Relaxed surfaces of CrGe (P213)

Miller indices refer to the conventional cell with roughly a = 4.7 Å. A slab's termination, or an adsorbate's site, needn't be the most stable one. Unless it was free, the lattice is the bulk crystal's, which may come from another functional.

A (100) slab (12 Cr and 12 Ge atoms, net moment 8.6 μB), relaxed in PBEsol:
24
Lattice="4.7004 0 0 0 4.7004 0 0 0 27.0882" pbc="T T F"
Ge 1.476 1.968 7.113
Cr 3.748 2.719 7.493
Ge 4.268 0.324 7.928
Cr 1.862 4.261 8.196
Cr 2.932 1.832 9.336
Ge 0.516 2.831 9.614
Cr 0.484 0.54 10.516
Ge 2.795 4.289 10.457
Cr 4.16 2.904 11.829
Ge 1.901 1.9 11.915
Ge 4.268 0.466 12.821
Cr 1.839 4.172 12.9
Cr 2.862 1.822 14.188
Ge 0.432 2.816 14.267
Ge 2.8 4.25 15.174
Cr 0.54 0.554 15.26
Ge 1.905 1.938 16.631
Cr 4.216 2.89 16.572
Ge 4.184 0.481 17.474
Cr 1.769 4.183 17.752
Cr 2.838 1.911 18.892
Ge 0.432 2.674 19.16
Cr 0.953 0.368 19.595
Ge 3.224 4.318 19.976

A (110) slab (16 Cr and 16 Ge atoms, net moment 12.9 μB), relaxed in PBEsol:
32
Lattice="4.7004 0 0 0 6.6474 0 0 0 27.1805" pbc="T T F"
Ge 1.816 0.557 7.034
Ge 2.934 2.849 7.661
Cr 4.156 0.731 7.853
Cr 0.602 3.195 8.507
Cr 2.791 5.099 8.693
Ge 0.408 5.559 9.22
Cr 1.804 0.908 9.545
Ge 4.223 1.692 10.091
Ge 1.947 3.335 10.467
Cr 4.233 4.115 11.111
Ge 2.801 5.998 11.138
Cr 0.501 6.608 11.76
Cr 2.899 1.656 12.024
Cr 1.806 4.225 12.749
Ge 0.464 2.27 12.754
Ge 4.246 4.985 13.431
Ge 1.896 0 13.749
Cr 4.156 0.761 14.432
Ge 2.815 2.716 14.427
Cr 0.549 3.329 15.157
Cr 2.851 5.025 15.42
Ge 0.451 5.635 16.042
Cr 1.883 0.871 16.069
Ge 4.297 1.651 16.713
Ge 1.873 3.293 17.09
Cr 4.154 4.077 17.635
Ge 2.758 6.073 17.96
Cr 0.44 6.534 18.488
Cr 2.952 1.79 18.673
Cr 1.806 4.255 19.327
Ge 0.584 2.136 19.519
Ge 4.166 4.428 20.147

A (201) slab (20 Cr and 20 Ge atoms, net moment 7.1 μB), relaxed in PBEsol:
40
Lattice="4.7004 0 0 0 10.5104 0 0 0 23.3386" pbc="T T F"
Ge 2.76 3.712 7.021
Ge 1.403 1.175 7.124
Ge 4.439 9.466 7.288
Ge 0.865 7.012 7.532
Cr 2.105 9.266 7.506
Cr 0.429 4.466 7.639
Cr 3.301 6.068 7.652
Cr 3.751 1.61 7.882
Cr 2.831 10.376 9.201
Cr 1.793 2.488 9.277
Ge 2.815 7.91 9.377
Ge 1.86 5.044 9.502
Ge 4.202 3.344 9.645
Cr 4.152 6.015 9.671
Ge 0.432 0.596 9.837
Cr 0.507 8.651 9.764
Ge 2.751 1.501 11.356
Cr 1.857 6.632 11.384
Cr 2.831 3.971 11.483
Ge 1.921 9.305 11.591
Ge 4.271 7.512 11.747
Cr 0.481 2.335 11.855
Ge 0.401 4.806 11.982
Cr 4.207 10.185 11.954
Ge 2.782 5.71 13.502
Cr 2.857 8.166 13.575
Cr 1.802 0.291 13.667
Ge 1.852 2.962 13.694
Ge 4.21 1.262 13.837
Ge 0.465 8.907 13.962
Cr 4.143 3.818 14.062
Cr 0.481 6.44 14.137
Cr 1.401 4.697 15.456
Cr 0.951 0.239 15.687
Cr 2.779 1.84 15.699
Cr 4.455 7.551 15.833
Ge 3.215 9.805 15.806
Ge 2.089 7.351 16.051
Ge 3.753 5.132 16.215
Ge 0.41 2.594 16.317

A (210) slab (40 Cr and 40 Ge atoms, net moment 9.8 μB), relaxed in PBEsol with the first 32 atoms held:
80
Lattice="9.4008 0 0 0 10.5104 0 0 0 24.7904" pbc="T T F"
Cr 0.529 1.866 10.401
Cr 5.229 1.866 10.401
Cr 1.822 9.801 10.507
Cr 6.522 9.801 10.507
Cr 4.172 5.964 10.979
Cr 8.872 5.964 10.979
Cr 2.879 3.39 11.085
Cr 7.579 3.39 11.085
Ge 4.252 10.31 11.344
Ge 8.953 10.31 11.344
Ge 2.798 7.807 11.594
Ge 7.499 7.807 11.594
Ge 0.448 3.754 11.994
Ge 5.149 3.754 11.994
Ge 1.902 1.251 12.244
Ge 6.602 1.251 12.244
Cr 0.529 8.172 12.503
Cr 5.229 8.172 12.503
Cr 1.822 5.597 12.609
Cr 6.522 5.597 12.609
Cr 4.172 1.76 13.081
Cr 8.872 1.76 13.081
Cr 2.879 9.696 13.187
Cr 7.579 9.696 13.187
Ge 4.252 6.106 13.446
Ge 8.953 6.106 13.446
Ge 2.798 3.603 13.696
Ge 7.499 3.603 13.696
Ge 0.448 10.061 14.096
Ge 5.149 10.061 14.096
Ge 1.902 7.558 14.346
Ge 6.602 7.558 14.346
Ge 4.821 8.143 7.278
Ge 2.784 5.587 7.541
Ge 7.576 5.6 7.469
Ge 5.269 1.532 7.821
Ge 0.513 1.572 7.806
Ge 1.826 9.562 7.986
Ge 6.721 9.742 7.968
Cr 0.492 6.043 8.309
Cr 5.218 5.976 8.321
Cr 1.75 3.5 8.544
Cr 6.444 3.546 8.498
Cr 4.221 10.083 8.844
Cr 8.915 10.195 8.915
Cr 2.925 7.584 8.99
Cr 7.506 7.577 8.982
Ge 8.876 3.965 9.129
Ge 4.172 3.943 9.161
Ge 2.787 1.424 9.384
Ge 7.502 1.498 9.458
Ge 0.43 8.008 9.703
Ge 5.145 7.952 9.915
Ge 6.58 5.444 10.191
Ge 1.895 5.483 10.176
Cr 1.774 1.483 14.65
Cr 5.207 4.009 14.642
Cr 6.515 1.409 14.69
Cr 0.572 3.926 14.775
Cr 4.149 8.102 15.078
Cr 8.852 8.15 15.142
Cr 7.635 5.458 15.309
Cr 2.925 5.519 15.377
Ge 8.773 1.766 15.784
Ge 4.277 1.911 15.77
Ge 7.368 9.915 15.945
Ge 2.909 10.127 15.908
Cr 6.512 3.121 16.14
Cr 1.806 1.928 16.543
Ge 0.28 6.263 16.529
Cr 8.718 4.036 16.634
Cr 4.088 4.218 16.618
Cr 0.567 10.082 16.561
Cr 6.711 7.516 16.737
Cr 5.059 9.024 16.699
Cr 1.901 8.042 16.754
Ge 1.71 4.29 17.217
Ge 4.203 6.759 17.226
Ge 6.332 5.182 17.428
Ge 8.795 8.378 17.802
